Relaxed surfaces of Sr2Zr3O8 (C2/m)

Miller indices refer to the conventional cell with roughly a = 12.0 Å, b = 6.6 Å, c = 5.5 Å, beta = 110.0°. A slab's termination, or an adsorbate's site, needn't be the most stable one. Unless it was free, the lattice is the bulk crystal's, which may come from another functional.

A (100) slab (16 O, 4 Sr and 6 Zr atoms), relaxed in r2SCAN:
26
Lattice="5.4925 0 0 0 6.5811 0 0 0 25.8067" pbc="T T F"
Sr 0.567 0 8.046
O 2.758 0 8.869
O 5.173 1.813 9.082
O 2.437 3.291 9.093
O 5.173 4.768 9.082
Zr 3.389 1.592 10.091
Zr 3.389 4.989 10.091
Zr 0.655 3.291 10.18
O 4.041 0 11.224
O 4.273 3.291 11.194
O 1.696 1.85 11.299
O 1.696 4.731 11.299
Sr 0.668 0 12.568
Sr 2.707 3.291 13.239
O 1.679 1.441 14.508
O 1.679 5.14 14.508
O 4.594 0 14.613
O 4.826 3.291 14.583
Zr 2.72 0 15.627
Zr 5.478 1.699 15.716
Zr 5.478 4.882 15.716
O 0.938 0 16.713
O 3.695 1.478 16.724
O 3.695 5.104 16.724
O 0.617 3.291 16.937
Sr 2.808 3.291 17.76

A (31-1) slab (32 O, 8 Sr and 12 Zr atoms), relaxed in r2SCAN:
52
Lattice="7.2716 0 0 0.429 8.5612 0 0 0 27.3865" pbc="T T F"
O 3.841 7.025 7.78
O 6.98 7.7 7.77
O 3.306 1.441 8.118
Zr 5.247 8.45 8.251
Sr 0.971 0.688 8.762
O 5.869 1.671 8.847
Sr 7.485 5.675 8.944
Zr 4.32 2.899 9.07
O 2.526 4.277 9.252
O 5.264 4.728 9.333
Zr 3.677 6.121 9.502
O 1.926 7.166 10.045
O 5.028 7.613 10.069
O 0.95 1.999 10.92
O 3.975 2.646 10.998
Zr 2.097 3.645 11.297
O 0.605 5.06 11.418
O 3.326 5.434 11.7
Sr 4.614 0.513 12.08
Sr 5.615 4.361 12.12
Zr 1.739 6.751 12.093
O 7.319 7.983 12.477
O 2.748 8.449 12.749
Zr 0.76 1.291 12.83
O 6.226 2.243 13.244
O 1.977 2.893 13.211
O 1.474 6.318 14.143
O 5.724 5.668 14.175
O 4.952 0.112 14.638
Zr 6.94 7.27 14.556
O 0.382 0.578 14.909
Zr 5.961 1.81 15.293
Sr 2.086 4.2 15.266
Sr 3.087 8.048 15.306
O 4.375 3.127 15.687
O 7.095 3.502 15.968
Zr 5.603 4.916 16.09
O 3.726 5.915 16.388
O 6.75 6.562 16.467
O 2.673 0.948 17.317
O 5.774 1.395 17.341
Zr 4.024 2.44 17.884
O 2.437 3.833 18.054
O 5.175 4.284 18.134
Zr 3.38 5.662 18.316
Sr 0.216 2.886 18.442
O 1.832 6.891 18.539
Sr 6.729 7.873 18.624
Zr 2.453 0.111 19.136
O 4.395 7.12 19.268
O 0.721 0.861 19.616
O 3.859 1.536 19.606

A (110) slab (16 O, 4 Sr and 6 Zr atoms), relaxed in r2SCAN:
26
Lattice="5.4925 0 0 -2.1176 6.441 0 0 0 25.5513" pbc="T T F"
O 4.125 3.748 7.881
O 1.64 0.284 8.135
Sr 0.705 2.633 8.359
Zr 3.555 5.376 8.612
O 1.643 4.775 9.188
O 4.616 0.976 9.433
Zr 2.823 0.091 9.832
O -1.163 5.488 10.504
O 1.717 1.741 10.567
Zr 0.009 0.904 11.424
Sr 2.658 3.767 11.582
O 1.677 6.177 11.706
O -0.703 2.656 12.201
O 0.703 0.706 13.35
O 1.697 3.626 13.845
Sr 0.717 6.036 13.969
Zr -0.009 2.458 14.128
O 3.776 1.621 14.984
O -0.954 4.315 15.047
Zr 2.67 3.271 15.72
O 0.876 2.386 16.118
O 1.731 5.028 16.363
Zr -0.18 4.427 16.939
Sr 4.788 0.729 17.192
O 3.852 3.078 17.416
O -0.75 6.055 17.67
